Relaxed structures from a DFT study of O in place of N at the 180° domain wall on (21-30) in wurtzite GaN

They can include metastable forms and reference structures, such as a clean host or a free molecule. Learned potentials proposed many of the starting structures, and made any amorphous part.

The defect with the wall at one place (Ga108N107O, charge +1), relaxed in r2SCAN+rVV10:
216
Lattice="10.3488 0 0 0 8.4054 0 -0.0001 2.9988 28.1843" pbc="T T T"
N 2.774 0.242 0.388
N 7.949 0.242 0.389
Ga 4.749 0.26 0.404
Ga 9.924 0.259 0.403
N 0.186 2.031 0.739
Ga 2.162 2.012 0.748
N 5.36 2.031 0.741
Ga 7.336 2.011 0.749
N 2.769 5.656 1.439
N 7.944 5.655 1.439
Ga 4.748 5.661 1.456
Ga 9.923 5.661 1.456
Ga 2.141 7.442 1.752
Ga 7.315 7.442 1.752
N 0.202 7.451 1.758
N 5.376 7.451 1.759
N 2.785 2.649 2.454
Ga 4.727 2.649 2.453
N 7.959 2.649 2.454
Ga 9.901 2.648 2.453
N 0.198 4.441 2.801
Ga 2.141 4.446 2.796
N 5.373 4.441 2.802
Ga 7.316 4.446 2.796
N 2.78 8.05 3.488
Ga 4.727 8.055 3.499
N 7.955 8.05 3.488
Ga 9.902 8.054 3.498
N 0.194 1.447 3.839
Ga 2.142 1.443 3.842
N 5.368 1.448 3.84
Ga 7.317 1.443 3.842
N 2.781 5.045 4.53
Ga 4.728 5.046 4.537
N 7.955 5.045 4.53
Ga 9.903 5.046 4.537
N 0.194 6.847 4.875
Ga 2.144 6.847 4.874
N 5.369 6.847 4.876
Ga 7.319 6.847 4.874
N 2.781 2.045 5.574
Ga 4.731 2.045 5.576
N 7.956 2.045 5.574
Ga 9.906 2.045 5.576
N 0.194 3.847 5.919
Ga 2.141 3.846 5.913
N 5.368 3.847 5.919
Ga 7.315 3.846 5.913
N 2.781 7.445 6.61
Ga 4.729 7.45 6.608
N 7.955 7.445 6.61
Ga 9.904 7.449 6.608
N 0.193 0.842 6.962
Ga 2.14 0.838 6.952
N 5.367 0.842 6.962
Ga 7.315 0.838 6.952
N 2.786 4.451 7.648
N 7.96 4.451 7.648
Ga 4.729 4.447 7.654
Ga 9.903 4.446 7.654
N 0.198 6.243 7.995
Ga 2.14 6.244 7.997
N 5.372 6.243 7.995
Ga 7.314 6.244 7.997
N 2.789 1.442 8.692
N 7.963 1.442 8.691
Ga 4.728 1.451 8.698
Ga 9.902 1.451 8.699
N 0.182 3.237 9.011
Ga 2.161 3.232 8.995
N 5.356 3.237 9.011
Ga 7.336 3.231 8.994
N 2.773 6.862 9.709
Ga 4.749 6.881 9.701
N 7.948 6.862 9.709
Ga 9.924 6.881 9.701
Ga 2.162 8.633 10.048
Ga 7.336 8.633 10.046
N 0.186 8.65 10.063
N 5.361 8.65 10.061
N 2.227 3.843 10.845
N 7.401 3.843 10.844
Ga 0.252 3.86 10.845
Ga 5.426 3.861 10.844
Ga 2.84 5.613 11.189
N 4.816 5.632 11.195
Ga 8.013 5.613 11.188
N 9.99 5.631 11.197
Ga 0.254 9.262 11.898
N 2.233 9.256 11.897
Ga 5.428 9.262 11.897
N 7.408 9.256 11.895
Ga 2.863 2.637 12.193
N 4.802 2.647 12.215
Ga 8.037 2.637 12.192
N 9.976 2.646 12.217
Ga 0.28 6.249 12.892
N 2.221 6.251 12.91
Ga 5.453 6.251 12.892
N 7.395 6.251 12.909
Ga 2.865 8.047 13.239
Ga 8.037 8.047 13.237
N 4.808 8.043 13.259
N 9.981 8.041 13.263
N 2.227 3.246 13.945
N 7.402 3.246 13.944
Ga 0.282 3.25 13.938
Ga 5.455 3.251 13.939
Ga 2.869 5.044 14.28
N 4.816 5.05 14.293
Ga 8.04 5.044 14.28
N 9.989 5.049 14.296
N 2.228 8.647 14.992
N 7.405 8.648 14.988
Ga 0.284 8.651 14.975
Ga 5.456 8.651 14.979
Ga 2.868 2.046 15.319
N 4.817 2.046 15.331
Ga 8.039 2.045 15.317
N 9.991 2.045 15.336
Ga 0.291 5.645 16.008
N 2.234 5.648 16.027
Ga 5.456 5.647 16.014
N 7.406 5.648 16.024
Ga 2.876 7.446 16.36
N 4.822 7.449 16.376
Ga 8.039 7.446 16.356
N 9.991 7.441 16.385
Ga 0.286 2.647 17.051
N 2.232 2.647 17.069
Ga 5.457 2.645 17.055
N 7.409 2.646 17.065
Ga 2.878 4.447 17.4
N 4.824 4.447 17.414
Ga 8.039 4.446 17.396
N 9.992 4.458 17.417
Ga 0.311 8.099 18.046
N 2.229 8.045 18.113
N 7.425 8.05 18.106
Ga 5.457 8.052 18.097
N 4.825 9.849 18.451
N 9.995 9.847 18.461
Ga 2.879 9.858 18.451
Ga 8.041 9.861 18.45
Ga 0.311 4.977 19.129
Ga 5.458 5.042 19.141
N 7.426 5.049 19.143
N 2.23 5.058 19.145
N 4.832 6.849 19.491
O 9.996 6.849 19.491
Ga 2.886 6.851 19.491
Ga 7.962 6.85 19.491
Ga 0.295 10.454 20.189
N 2.238 10.455 20.183
Ga 5.459 10.45 20.186
N 7.41 10.453 20.183
Ga 2.881 3.849 20.538
N 4.826 3.848 20.527
Ga 8.041 3.845 20.54
N 9.994 3.859 20.53
N 2.229 7.448 21.214
N 7.425 7.449 21.222
Ga 5.456 7.45 21.234
Ga 0.31 7.475 21.3
N 4.824 9.249 21.57
N 9.992 9.25 21.558
Ga 2.878 9.258 21.576
Ga 8.039 9.26 21.579
Ga 0.292 4.442 22.276
N 2.236 4.447 22.261
Ga 5.457 4.444 22.272
N 7.407 4.446 22.262
Ga 2.877 6.243 22.621
N 4.822 6.249 22.607
Ga 8.039 6.242 22.624
N 9.991 6.244 22.595
N 2.23 9.848 23.3
Ga 5.454 9.85 23.318
N 7.406 9.848 23.303
Ga 0.282 9.854 23.322
N 4.818 3.247 23.647
N 9.99 3.247 23.643
Ga 2.873 3.244 23.655
Ga 8.041 3.245 23.656
N 2.228 6.844 24.337
N 7.403 6.844 24.34
Ga 0.282 6.848 24.358
Ga 5.454 6.849 24.354
Ga 2.87 8.643 24.695
N 4.815 8.647 24.691
Ga 8.042 8.643 24.696
N 9.99 8.645 24.686
Ga 0.279 3.843 25.397
N 2.221 3.849 25.375
Ga 5.452 3.845 25.397
N 7.395 3.849 25.376
Ga 2.867 5.641 25.741
N 4.808 5.642 25.724
Ga 8.039 5.641 25.743
N 9.982 5.64 25.72
N 2.215 9.245 26.418
N 7.39 9.245 26.419
Ga 0.277 9.255 26.442
Ga 5.45 9.255 26.443
Ga 2.842 11.035 26.737
N 4.821 11.041 26.74
Ga 8.014 11.035 26.738
N 9.994 11.04 26.738
Ga 0.252 6.279 27.445
N 2.228 6.26 27.437
Ga 5.426 6.279 27.446
N 7.403 6.26 27.439
Ga 2.839 8.031 27.79
N 4.814 8.049 27.79
Ga 8.013 8.031 27.79
N 9.988 8.048 27.788

The defect with the wall at one place (Ga108N107O, charge +1), relaxed in r2SCAN+rVV10:
216
Lattice="10.3488 0 0 0 8.4054 0 -0.0001 2.9988 28.1843" pbc="T T T"
N 2.788 0.242 0.394
N 7.963 0.242 0.395
Ga 4.763 0.259 0.394
Ga 9.938 0.259 0.395
N 0.2 2.03 0.747
Ga 2.176 2.011 0.738
N 5.374 2.03 0.745
Ga 7.35 2.011 0.739
N 2.781 5.655 1.445
Ga 4.762 5.661 1.447
N 7.957 5.655 1.447
Ga 9.936 5.66 1.448
Ga 2.152 7.441 1.742
Ga 7.326 7.441 1.743
N 0.213 7.45 1.767
N 5.387 7.451 1.765
Ga 4.736 2.649 2.442
Ga 9.91 2.648 2.442
N 2.794 2.65 2.459
N 7.969 2.65 2.46
N 0.208 4.44 2.813
Ga 2.152 4.446 2.787
N 5.382 4.442 2.809
Ga 7.324 4.446 2.788
N 2.787 8.05 3.494
N 7.962 8.05 3.495
Ga 4.735 8.054 3.489
Ga 9.908 8.054 3.488
N 0.201 1.447 3.846
Ga 2.15 1.442 3.83
N 5.374 1.448 3.843
Ga 7.321 1.442 3.83
N 2.785 5.046 4.538
Ga 4.734 5.049 4.529
N 7.961 5.045 4.542
Ga 9.906 5.05 4.525
N 0.199 6.849 4.886
Ga 2.151 6.849 4.867
N 5.372 6.849 4.881
Ga 7.321 6.849 4.869
N 2.784 2.046 5.575
Ga 4.734 2.045 5.564
N 7.955 2.046 5.576
Ga 9.899 2.043 5.559
N 0.199 3.839 5.936
Ga 2.151 3.844 5.905
N 5.367 3.848 5.926
Ga 7.314 3.845 5.91
N 2.78 7.449 6.615
Ga 4.732 7.448 6.605
N 7.958 7.45 6.618
Ga 9.903 7.451 6.601
Ga 2.15 0.845 6.946
Ga 7.311 0.846 6.949
N 5.365 0.845 6.964
N 0.197 0.856 6.967
Ga 4.733 4.451 7.647
Ga 9.879 4.498 7.595
N 2.764 4.448 7.656
N 7.96 4.444 7.663
N 0.195 6.245 8.011
N 5.364 6.248 8.001
Ga 2.149 6.259 8
Ga 7.31 6.256 8.001
N 2.763 1.447 8.693
Ga 4.732 1.44 8.691
Ga 9.878 1.376 8.679
N 7.959 1.456 8.695
O 0.193 3.248 9.041
Ga 2.229 3.249 9.041
N 5.357 3.247 9.041
Ga 7.304 3.249 9.041
Ga 4.731 6.848 9.736
N 2.779 6.851 9.733
N 7.952 6.854 9.733
Ga 9.895 6.852 9.739
Ga 2.149 8.649 10.09
N 0.196 8.662 10.08
N 5.364 8.652 10.077
Ga 7.309 8.652 10.088
N 2.765 3.848 10.772
Ga 4.733 3.849 10.784
N 7.96 3.846 10.764
Ga 9.879 3.873 10.849
N 0.197 5.648 11.108
N 5.365 5.647 11.12
Ga 2.151 5.658 11.129
Ga 7.311 5.656 11.126
Ga 4.733 9.248 11.822
Ga 9.898 9.246 11.826
N 2.783 9.25 11.812
N 7.954 9.251 11.811
N 0.199 2.643 12.145
Ga 2.151 2.64 12.174
N 5.367 2.647 12.157
Ga 7.313 2.642 12.171
N 2.784 6.247 12.853
Ga 4.735 6.248 12.868
N 7.96 6.246 12.85
Ga 9.907 6.252 12.872
Ga 2.148 8.049 13.206
Ga 7.317 8.048 13.206
N 0.199 8.05 13.193
N 5.371 8.05 13.197
N 2.786 3.243 13.89
Ga 4.735 3.248 13.904
N 7.962 3.243 13.887
Ga 9.908 3.247 13.907
N 0.2 5.044 14.236
Ga 2.148 5.042 14.246
N 5.374 5.045 14.241
Ga 7.32 5.041 14.245
Ga 4.738 8.649 14.947
Ga 9.911 8.647 14.947
N 2.794 8.653 14.926
N 7.969 8.653 14.925
N 0.207 2.039 15.27
Ga 2.15 2.04 15.293
N 5.381 2.041 15.275
Ga 7.322 2.04 15.291
N 2.8 5.644 15.969
N 7.974 5.644 15.968
Ga 4.739 5.654 15.993
Ga 9.912 5.654 15.992
N 0.195 7.439 16.288
Ga 2.175 7.434 16.288
N 5.368 7.44 16.29
Ga 7.348 7.434 16.287
N 2.786 2.659 16.988
Ga 4.763 2.678 16.996
N 7.962 2.659 16.987
Ga 9.937 2.677 16.995
N 0.201 4.447 17.338
Ga 2.176 4.43 17.34
N 5.375 4.447 17.34
Ga 7.35 4.43 17.34
N 2.241 8.045 18.123
N 7.416 8.045 18.122
Ga 0.266 8.062 18.137
Ga 5.44 8.063 18.138
Ga 2.853 9.814 18.483
N 4.829 9.834 18.475
Ga 8.027 9.814 18.482
N 10.004 9.833 18.474
Ga 0.266 5.058 19.19
N 2.246 5.053 19.173
Ga 5.441 5.059 19.191
N 7.421 5.053 19.173
Ga 2.874 6.839 19.486
N 4.813 6.848 19.493
Ga 8.049 6.839 19.486
N 9.988 6.848 19.492
Ga 0.288 10.451 20.187
N 2.23 10.452 20.188
Ga 5.463 10.451 20.188
N 7.405 10.452 20.188
Ga 2.874 3.844 20.53
N 4.817 3.839 20.536
Ga 8.048 3.844 20.53
N 9.991 3.838 20.535
N 2.235 7.448 21.222
N 7.409 7.448 21.222
Ga 0.288 7.452 21.233
Ga 5.462 7.452 21.233
Ga 2.873 9.246 21.576
Ga 8.047 9.246 21.576
N 4.821 9.25 21.574
N 9.996 9.25 21.573
Ga 0.287 4.443 22.272
N 2.234 4.443 22.265
Ga 5.461 4.444 22.272
N 7.408 4.443 22.265
Ga 2.871 6.245 22.609
N 4.821 6.245 22.61
Ga 8.045 6.245 22.609
N 9.995 6.245 22.61
Ga 0.284 9.848 23.31
N 2.234 9.848 23.308
Ga 5.458 9.848 23.31
N 7.408 9.848 23.308
Ga 2.874 3.244 23.647
Ga 8.048 3.244 23.647
N 4.821 3.244 23.653
N 9.996 3.244 23.654
Ga 0.286 6.847 24.342
N 2.234 6.842 24.344
Ga 5.46 6.847 24.342
N 7.409 6.842 24.344
Ga 2.875 8.641 24.686
N 4.822 8.645 24.696
Ga 8.049 8.641 24.686
N 9.996 8.645 24.697
Ga 0.286 3.844 25.389
N 2.229 3.849 25.382
Ga 5.461 3.844 25.389
N 7.404 3.849 25.383
Ga 2.875 5.641 25.731
N 4.817 5.641 25.73
Ga 8.05 5.641 25.731
N 9.992 5.64 25.73
N 2.226 9.244 26.425
N 7.401 9.244 26.426
Ga 0.287 9.254 26.433
Ga 5.462 9.254 26.433
Ga 2.854 11.034 26.728
N 4.833 11.04 26.745
Ga 8.028 11.034 26.729
N 10.008 11.04 26.746
Ga 0.266 6.278 27.436
N 2.242 6.259 27.443
Ga 5.44 6.279 27.436
N 7.416 6.26 27.443
Ga 2.853 8.03 27.781
N 4.828 8.048 27.796
Ga 8.027 8.03 27.782
N 10.003 8.047 27.797

The defect with the wall at one place (Ga108N107O, charge +1), relaxed in r2SCAN+rVV10:
216
Lattice="10.3488 0 0 0 8.4054 0 -0.0001 2.9988 28.1843" pbc="T T T"
N 2.777 0.242 0.39
N 7.952 0.242 0.39
Ga 4.753 0.258 0.397
Ga 9.927 0.258 0.397
N 0.189 2.029 0.742
Ga 2.166 2.011 0.743
N 5.364 2.029 0.742
Ga 7.34 2.011 0.743
N 2.773 5.655 1.441
Ga 4.752 5.66 1.45
N 7.947 5.655 1.441
Ga 9.927 5.66 1.45
Ga 2.144 7.441 1.746
Ga 7.318 7.441 1.746
N 0.205 7.45 1.761
N 5.379 7.45 1.76
Ga 4.73 2.648 2.447
Ga 9.904 2.647 2.447
N 2.788 2.648 2.456
N 7.963 2.648 2.456
N 0.202 4.44 2.804
Ga 2.145 4.445 2.79
N 5.376 4.44 2.803
Ga 7.319 4.445 2.789
N 2.783 8.05 3.49
N 7.958 8.05 3.49
Ga 4.73 8.054 3.492
Ga 9.905 8.053 3.493
N 0.197 1.446 3.842
Ga 2.145 1.442 3.836
N 5.371 1.447 3.841
Ga 7.319 1.442 3.836
N 2.784 5.045 4.532
Ga 4.731 5.045 4.531
N 7.958 5.045 4.532
Ga 9.905 5.045 4.532
N 0.197 6.846 4.879
Ga 2.147 6.846 4.869
N 5.371 6.847 4.877
Ga 7.321 6.846 4.868
N 2.784 2.045 5.576
Ga 4.734 2.045 5.569
N 7.958 2.044 5.575
Ga 9.908 2.044 5.57
N 0.196 3.846 5.922
Ga 2.144 3.846 5.907
N 5.371 3.847 5.92
Ga 7.318 3.845 5.906
N 2.783 7.444 6.613
Ga 4.731 7.449 6.602
N 7.958 7.444 6.612
Ga 9.906 7.449 6.603
Ga 2.143 0.837 6.946
Ga 7.316 0.837 6.945
N 0.196 0.841 6.965
N 5.369 0.842 6.963
Ga 4.731 4.447 7.648
Ga 9.904 4.445 7.649
N 2.788 4.452 7.649
N 7.962 4.451 7.649
N 0.2 6.242 8.002
Ga 2.143 6.244 7.994
N 5.374 6.243 7.997
Ga 7.315 6.243 7.99
N 2.791 1.441 8.693
N 7.966 1.441 8.691
Ga 4.73 1.45 8.693
Ga 9.903 1.451 8.693
N 0.184 3.236 9.014
Ga 2.166 3.231 8.987
N 5.356 3.237 9.011
Ga 7.335 3.23 8.986
N 2.774 6.862 9.714
Ga 4.752 6.884 9.696
N 7.949 6.86 9.71
Ga 9.92 6.884 9.695
Ga 2.166 8.635 10.045
Ga 7.337 8.634 10.041
N 0.186 8.651 10.068
N 5.364 8.652 10.062
N 2.232 3.844 10.845
N 7.405 3.842 10.842
Ga 0.262 3.859 10.837
Ga 5.428 3.859 10.84
Ga 2.852 5.611 11.185
N 4.824 5.634 11.196
Ga 8.007 5.611 11.181
N 9.985 5.623 11.208
Ga 0.257 9.266 11.895
N 2.233 9.259 11.899
Ga 5.432 9.262 11.896
N 7.416 9.257 11.893
Ga 2.872 2.639 12.19
N 4.809 2.648 12.216
Ga 8.035 2.638 12.187
N 9.978 2.66 12.222
Ga 0.309 6.304 12.837
N 2.22 6.249 12.915
Ga 5.454 6.254 12.893
N 7.414 6.253 12.909
Ga 2.874 8.057 13.248
Ga 8.036 8.059 13.248
N 4.815 8.043 13.256
N 9.984 8.041 13.268
Ga 0.309 3.184 13.936
Ga 5.456 3.246 13.945
N 7.421 3.249 13.942
N 2.226 3.259 13.944
Ga 2.882 5.049 14.293
Ga 7.959 5.048 14.292
N 4.828 5.051 14.292
O 9.992 5.051 14.292
Ga 5.457 8.649 14.991
Ga 0.294 8.653 14.995
N 2.235 8.653 14.985
N 7.407 8.651 14.985
Ga 2.876 2.049 15.337
N 4.822 2.047 15.327
Ga 8.036 2.045 15.339
N 9.991 2.058 15.331
N 2.226 5.648 16.014
Ga 5.454 5.65 16.034
N 7.422 5.649 16.023
Ga 0.307 5.674 16.1
N 4.822 7.448 16.371
N 9.989 7.449 16.36
Ga 2.876 7.458 16.377
Ga 8.036 7.459 16.379
Ga 0.291 2.642 17.077
N 2.234 2.646 17.062
Ga 5.455 2.644 17.072
N 7.405 2.645 17.063
Ga 2.875 4.443 17.421
N 4.821 4.449 17.408
Ga 8.037 4.441 17.424
N 9.989 4.444 17.395
N 2.229 8.047 18.1
Ga 5.455 8.049 18.116
N 7.405 8.048 18.103
Ga 0.283 8.053 18.12
N 4.817 9.85 18.448
N 9.989 9.85 18.445
Ga 2.87 9.848 18.461
Ga 8.038 9.849 18.462
N 2.228 5.046 19.138
N 7.403 5.046 19.141
Ga 0.281 5.046 19.159
Ga 5.453 5.047 19.155
Ga 2.867 6.847 19.5
N 4.815 6.847 19.489
Ga 8.039 6.847 19.501
N 9.989 6.846 19.485
Ga 0.279 10.447 20.194
N 2.226 10.448 20.181
Ga 5.452 10.449 20.194
N 7.401 10.448 20.183
Ga 2.865 3.844 20.537
N 4.813 3.845 20.527
Ga 8.037 3.844 20.539
N 9.987 3.843 20.523
Ga 0.277 7.447 21.233
N 2.225 7.446 21.221
Ga 5.451 7.448 21.234
N 7.4 7.447 21.222
Ga 2.864 9.247 21.578
N 4.812 9.248 21.57
Ga 8.037 9.247 21.579
N 9.986 9.247 21.568
Ga 0.275 4.444 22.27
N 2.224 4.444 22.259
Ga 5.449 4.444 22.271
N 7.399 4.444 22.261
Ga 2.863 6.245 22.616
N 4.811 6.245 22.609
Ga 8.037 6.245 22.617
N 9.986 6.244 22.607
Ga 0.274 9.847 23.313
N 2.223 9.847 23.304
Ga 5.448 9.848 23.314
N 7.398 9.847 23.305
Ga 2.864 3.243 23.65
N 4.811 3.245 23.648
N 9.985 3.244 23.646
Ga 8.038 3.243 23.651
Ga 0.275 6.846 24.346
N 2.223 6.842 24.341
Ga 5.449 6.847 24.348
N 7.398 6.842 24.342
Ga 2.864 8.641 24.69
N 4.811 8.645 24.692
Ga 8.038 8.641 24.691
N 9.985 8.644 24.691
Ga 0.275 3.843 25.39
N 2.218 3.848 25.377
Ga 5.449 3.844 25.391
N 7.392 3.848 25.377
Ga 2.864 5.641 25.736
N 4.806 5.64 25.727
Ga 8.039 5.641 25.736
N 9.98 5.64 25.726
N 2.214 9.244 26.421
N 7.389 9.244 26.421
Ga 0.275 9.253 26.436
Ga 5.45 9.254 26.436
Ga 2.841 11.034 26.732
N 4.821 11.039 26.74
Ga 8.016 11.034 26.732
N 9.995 11.039 26.74
Ga 0.254 6.277 27.439
N 2.23 6.259 27.44
Ga 5.428 6.277 27.44
N 7.404 6.259 27.44
Ga 2.841 8.03 27.784
N 4.816 8.047 27.791
Ga 8.015 8.03 27.785
N 9.991 8.047 27.791

The defect with the wall at one place (Ga108N107O, charge +1), relaxed in r2SCAN+rVV10:
216
Lattice="10.3488 0 0 0 8.4054 0 -0.0001 2.9988 28.1843" pbc="T T T"
N 2.779 0.242 0.391
N 7.953 0.242 0.39
Ga 4.754 0.259 0.398
Ga 9.929 0.259 0.398
N 0.191 2.03 0.741
Ga 2.167 2.012 0.743
N 5.365 2.03 0.741
Ga 7.341 2.012 0.742
N 2.774 5.655 1.441
N 7.949 5.655 1.441
Ga 4.754 5.66 1.45
Ga 9.928 5.66 1.45
Ga 2.145 7.441 1.747
Ga 7.32 7.441 1.746
N 0.206 7.45 1.761
N 5.381 7.45 1.76
Ga 4.731 2.648 2.446
Ga 9.906 2.648 2.446
N 2.79 2.649 2.455
N 7.964 2.649 2.454
N 0.203 4.441 2.804
Ga 2.147 4.446 2.791
N 5.378 4.441 2.804
Ga 7.321 4.446 2.791
N 2.785 8.05 3.491
N 7.96 8.05 3.49
Ga 4.732 8.053 3.493
Ga 9.906 8.053 3.493
N 0.198 1.447 3.839
Ga 2.147 1.442 3.835
N 5.373 1.447 3.839
Ga 7.321 1.442 3.834
N 2.785 5.045 4.534
Ga 4.733 5.046 4.532
N 7.96 5.045 4.533
Ga 9.907 5.046 4.532
N 0.199 6.847 4.88
Ga 2.149 6.847 4.87
N 5.373 6.848 4.879
Ga 7.323 6.847 4.869
N 2.785 2.045 5.573
Ga 4.734 2.044 5.565
N 7.96 2.045 5.571
Ga 9.909 2.044 5.566
N 0.199 3.845 5.921
Ga 2.147 3.845 5.912
N 5.373 3.845 5.921
Ga 7.321 3.845 5.91
N 2.785 7.447 6.616
Ga 4.735 7.448 6.607
N 7.96 7.447 6.613
Ga 9.91 7.447 6.608
Ga 2.145 0.843 6.946
Ga 7.319 0.843 6.943
N 0.198 0.844 6.961
N 5.372 0.845 6.959
Ga 4.732 4.447 7.642
Ga 9.907 4.447 7.642
N 2.784 4.443 7.655
N 7.959 4.443 7.653
N 0.197 6.245 8.007
Ga 2.145 6.242 7.986
N 5.37 6.245 8.003
Ga 7.316 6.241 7.981
N 2.788 1.448 8.69
Ga 4.732 1.444 8.686
N 7.964 1.448 8.686
Ga 9.906 1.444 8.686
N 0.203 3.24 9.039
Ga 2.145 3.241 9.032
N 5.375 3.24 9.037
Ga 7.315 3.239 9.026
N 2.79 6.845 9.737
N 7.966 6.846 9.729
Ga 4.732 6.855 9.732
Ga 9.901 6.858 9.729
Ga 2.166 8.637 10.032
Ga 7.336 8.636 10.026
N 0.182 8.642 10.057
N 5.358 8.641 10.051
Ga 4.757 3.878 10.738
N 7.95 3.857 10.745
Ga 9.92 3.877 10.729
N 2.778 3.858 10.751
N 0.183 5.644 11.109
Ga 2.171 5.625 11.082
N 5.369 5.649 11.102
Ga 7.34 5.629 11.072
N 2.226 9.249 11.89
N 7.406 9.247 11.882
Ga 0.254 9.269 11.88
Ga 5.428 9.262 11.88
Ga 2.849 2.612 12.228
N 4.823 2.63 12.237
Ga 8.006 2.612 12.222
N 9.987 2.642 12.242
Ga 0.271 6.311 12.896
N 2.22 6.253 12.943
Ga 5.433 6.261 12.932
N 7.44 6.253 12.925
Ga 2.87 8.047 13.241
Ga 8.032 8.053 13.241
N 4.808 8.047 13.252
N 9.974 8.055 13.268
Ga 0.307 3.18 13.93
Ga 5.453 3.243 13.94
N 7.413 3.251 13.948
N 2.219 3.261 13.95
N 4.82 5.044 14.294
Ga 7.957 5.048 14.288
O 9.986 5.045 14.295
Ga 2.878 5.051 14.286
Ga 0.291 8.66 14.995
N 2.232 8.656 14.982
Ga 5.454 8.653 14.989
N 7.403 8.653 14.981
Ga 2.875 2.046 15.342
N 4.82 2.049 15.33
Ga 8.035 2.042 15.344
N 9.988 2.062 15.335
N 2.226 5.645 16.017
Ga 5.453 5.649 16.037
N 7.42 5.646 16.023
Ga 0.31 5.676 16.11
N 4.819 7.447 16.368
N 9.987 7.449 16.357
Ga 2.873 7.457 16.374
Ga 8.033 7.458 16.375
Ga 0.289 2.643 17.079
N 2.232 2.647 17.064
Ga 5.453 2.644 17.073
N 7.403 2.645 17.065
Ga 2.873 4.443 17.422
N 4.819 4.448 17.409
Ga 8.035 4.442 17.425
N 9.987 4.444 17.399
N 2.227 8.047 18.099
Ga 5.453 8.049 18.114
N 7.403 8.047 18.101
Ga 0.281 8.054 18.12
N 4.816 9.849 18.449
N 9.988 9.85 18.446
Ga 2.868 9.848 18.462
Ga 8.037 9.848 18.462
N 2.226 5.046 19.139
N 7.402 5.046 19.142
Ga 0.28 5.046 19.162
Ga 5.452 5.047 19.156
Ga 2.866 6.848 19.499
N 4.814 6.848 19.488
Ga 8.038 6.848 19.5
N 9.988 6.846 19.484
Ga 0.278 10.447 20.195
N 2.226 10.448 20.182
Ga 5.451 10.448 20.194
N 7.4 10.448 20.183
Ga 2.865 3.843 20.538
N 4.813 3.845 20.527
Ga 8.037 3.843 20.539
N 9.986 3.843 20.524
Ga 0.277 7.447 21.233
N 2.225 7.447 21.221
Ga 5.45 7.448 21.233
N 7.4 7.447 21.221
Ga 2.864 9.247 21.579
N 4.812 9.248 21.57
Ga 8.037 9.247 21.579
N 9.986 9.247 21.569
Ga 0.276 4.444 22.271
N 2.224 4.444 22.259
Ga 5.45 4.444 22.271
N 7.399 4.445 22.261
Ga 2.863 6.245 22.616
N 4.812 6.245 22.608
Ga 8.037 6.245 22.616
N 9.986 6.244 22.606
Ga 0.274 9.847 23.313
N 2.224 9.848 23.304
Ga 5.448 9.848 23.314
N 7.398 9.848 23.305
N 4.811 3.245 23.648
N 9.986 3.244 23.646
Ga 2.865 3.243 23.65
Ga 8.039 3.243 23.651
Ga 0.276 6.847 24.346
N 2.224 6.843 24.341
Ga 5.45 6.847 24.347
N 7.399 6.843 24.341
Ga 2.865 8.641 24.69
N 4.812 8.645 24.692
Ga 8.039 8.641 24.691
N 9.986 8.645 24.691
Ga 0.276 3.844 25.391
N 2.219 3.849 25.377
Ga 5.45 3.844 25.391
N 7.394 3.849 25.377
Ga 2.865 5.641 25.735
N 4.807 5.64 25.726
Ga 8.04 5.641 25.736
N 9.982 5.64 25.725
N 2.216 9.245 26.421
N 7.39 9.245 26.421
Ga 0.277 9.254 26.436
Ga 5.451 9.254 26.436
Ga 2.843 11.035 26.732
N 4.822 11.04 26.74
Ga 8.017 11.035 26.732
N 9.997 11.04 26.74
Ga 0.255 6.278 27.439
N 2.231 6.26 27.439
Ga 5.43 6.278 27.439
N 7.406 6.26 27.439
Ga 2.842 8.031 27.785
N 4.818 8.047 27.791
Ga 8.017 8.031 27.785
N 9.992 8.047 27.791
